Relaxed structures: Al0.1875Ga0.8125N/AlN on Al0.5625Ga0.4375N(10−10)

Each layer is strained to the substrate's lattice, and an alloy is one quasirandom cell.

Bulk Al0.1875Ga0.8125N, strained in its (10-10) plane (Al0.1875Ga0.8125N), relaxed in r2SCAN+rVV10:
{"group": "Cm", "cell": {"a": 11.057, "b": 6.274, "c": 10.124, "beta": 90.0}, "sites": [["Al", "2a", 0.1667, 0, 0.1234], ["Al", "2a", 0.167, 0.5, 0.1246], ["Al", "2a", 0.3327, 0.5, 0.3724], ["Ga", "2a", 0.1667, 0, 0.6239], ["Ga", "2a", 0.1675, 0.5, 0.6228], ["Ga", "2a", 0.3325, 0, 0.3728], ["Ga", "2a", 0.3327, 0.5, 0.875], ["Ga", "2a", 0.3329, 0, 0.8747], ["Ga", "4b", 0.0831, 0.2503, 0.876], ["Ga", "4b", 0.0837, 0.2502, 0.3716], ["Ga", "4b", 0.4168, 0.251, 0.6227], ["Ga", "4b", 0.4169, 0.2503, 0.1246], ["N", "2a", 0.1671, 0, 0.8146], ["N", "2a", 0.1674, 0.5, 0.8136], ["N", "2a", 0.1675, 0, 0.3082], ["N", "2a", 0.1714, 0.5, 0.3103], ["N", "2a", 0.3288, 0.5, 0.0655], ["N", "2a", 0.3291, 0, 0.066], ["N", "2a", 0.3322, 0, 0.5636], ["N", "2a", 0.3323, 0.5, 0.558], ["N", "4b", 0.0827, 0.25, 0.5626], ["N", "4b", 0.0861, 0.2505, 0.0681], ["N", "4b", 0.4158, 0.2554, 0.3155], ["N", "4b", 0.4177, 0.2503, 0.8142]]}

Bulk AlN, strained in its (10-10) plane (AlN), relaxed in r2SCAN+rVV10:
{"group": "Cmc2_1", "cell": {"a": 3.137, "b": 5.329, "c": 5.062}, "sites": [["Al", "4a", 0, 0.3328, 0.2519], ["N", "4a", 0, 0.3314, 0.8731]]}

A superlattice of the two layers (38 Al, 26 Ga and 64 N atoms), relaxed in r2SCAN:
128
Lattice="10.124 0 0 0 6.274 0 0 0 21.7143" pbc="T T T"
N 0.71 1.572 0.934
Ga 3.772 1.574 0.924
N 5.716 1.569 0.878
Ga 8.878 1.571 0.91
N 0.71 4.702 0.934
Ga 3.772 4.7 0.924
N 5.716 4.705 0.878
Ga 8.878 4.703 0.91
Al 1.259 0 1.838
N 3.136 0 1.85
Ga 6.323 0 1.827
N 8.261 0 1.844
Al 1.27 3.137 1.844
Ga 6.313 3.137 1.837
N 8.25 3.137 1.848
N 3.154 3.137 1.902
N 0.681 0 3.634
N 0.674 3.137 3.632
Ga 3.786 0 3.676
N 5.719 0 3.662
Ga 8.867 0 3.679
Al 3.784 3.137 3.681
N 5.663 3.137 3.664
Ga 8.868 3.137 3.678
Ga 1.273 1.571 4.604
N 3.208 1.603 4.598
Ga 6.315 1.574 4.603
N 8.255 1.57 4.619
Ga 1.273 4.703 4.604
N 3.208 4.671 4.598
Ga 6.315 4.7 4.603
N 8.255 4.704 4.619
N 5.708 1.568 6.44
N 5.708 4.706 6.44
N 0.702 1.566 6.474
Ga 3.775 1.567 6.456
Ga 8.879 1.566 6.452
N 0.702 4.708 6.474
Ga 3.775 4.707 6.456
Ga 8.879 4.708 6.452
Al 1.272 0 7.367
N 3.152 0 7.427
Ga 6.317 0 7.38
N 8.249 0 7.387
Al 1.261 3.137 7.365
N 3.133 3.137 7.386
Ga 6.328 3.137 7.373
N 8.26 3.137 7.385
N 0.676 0 9.151
Al 3.778 0 9.211
N 5.661 0 9.204
Ga 8.865 0 9.219
N 0.682 3.137 9.157
Ga 3.782 3.137 9.215
N 5.718 3.137 9.205
Ga 8.864 3.137 9.223
Ga 1.271 1.565 10.126
Ga 6.312 1.561 10.145
Ga 1.271 4.709 10.127
Ga 6.312 4.713 10.145
N 3.218 1.531 10.153
N 8.259 1.566 10.176
N 3.218 4.743 10.153
N 8.259 4.708 10.176
Al 3.779 1.564 11.948
Al 3.779 4.71 11.948
N 0.623 1.568 11.974
N 5.682 1.568 11.993
Al 8.842 1.568 11.958
N 0.623 4.706 11.974
N 5.682 4.706 11.993
Al 8.842 4.706 11.958
Al 1.248 0 12.835
N 3.157 0 12.825
Al 6.309 0 12.845
N 8.222 0 12.827
Al 1.248 3.137 12.833
N 3.159 3.137 12.814
Al 6.31 3.137 12.842
N 8.222 3.137 12.826
N 0.63 0 14.624
Al 3.774 0 14.612
N 5.691 0 14.629
Al 8.837 0 14.615
N 0.631 3.137 14.622
Al 3.773 3.137 14.608
N 5.691 3.137 14.627
Al 8.837 3.137 14.614
Al 1.244 1.569 15.499
N 3.16 1.569 15.486
Al 6.305 1.569 15.499
N 8.223 1.569 15.488
Al 1.244 4.705 15.499
N 3.16 4.705 15.486
Al 6.305 4.705 15.499
N 8.223 4.705 15.488
N 0.631 1.568 17.29
Al 3.774 1.569 17.274
N 5.692 1.569 17.286
Al 8.838 1.568 17.275
N 0.631 4.706 17.29
Al 3.774 4.705 17.274
N 5.692 4.705 17.286
Al 8.838 4.706 17.275
N 3.161 0 18.149
N 8.224 0 18.147
N 3.16 3.137 18.147
N 8.223 3.137 18.147
Al 1.244 0 18.168
Al 6.306 0 18.158
Al 1.244 3.137 18.167
Al 6.306 3.137 18.158
Al 3.779 0 19.936
N 5.692 0 19.946
Al 8.842 0 19.932
Al 3.78 3.137 19.932
N 5.692 3.137 19.945
Al 8.841 3.137 19.931
N 0.628 0 19.963
N 0.628 3.137 19.961
Al 1.25 1.569 20.836
N 3.151 1.571 20.785
Al 6.31 1.569 20.814
N 8.219 1.569 20.786
Al 1.25 4.705 20.836
N 3.151 4.703 20.785
Al 6.31 4.705 20.814
N 8.219 4.705 20.786
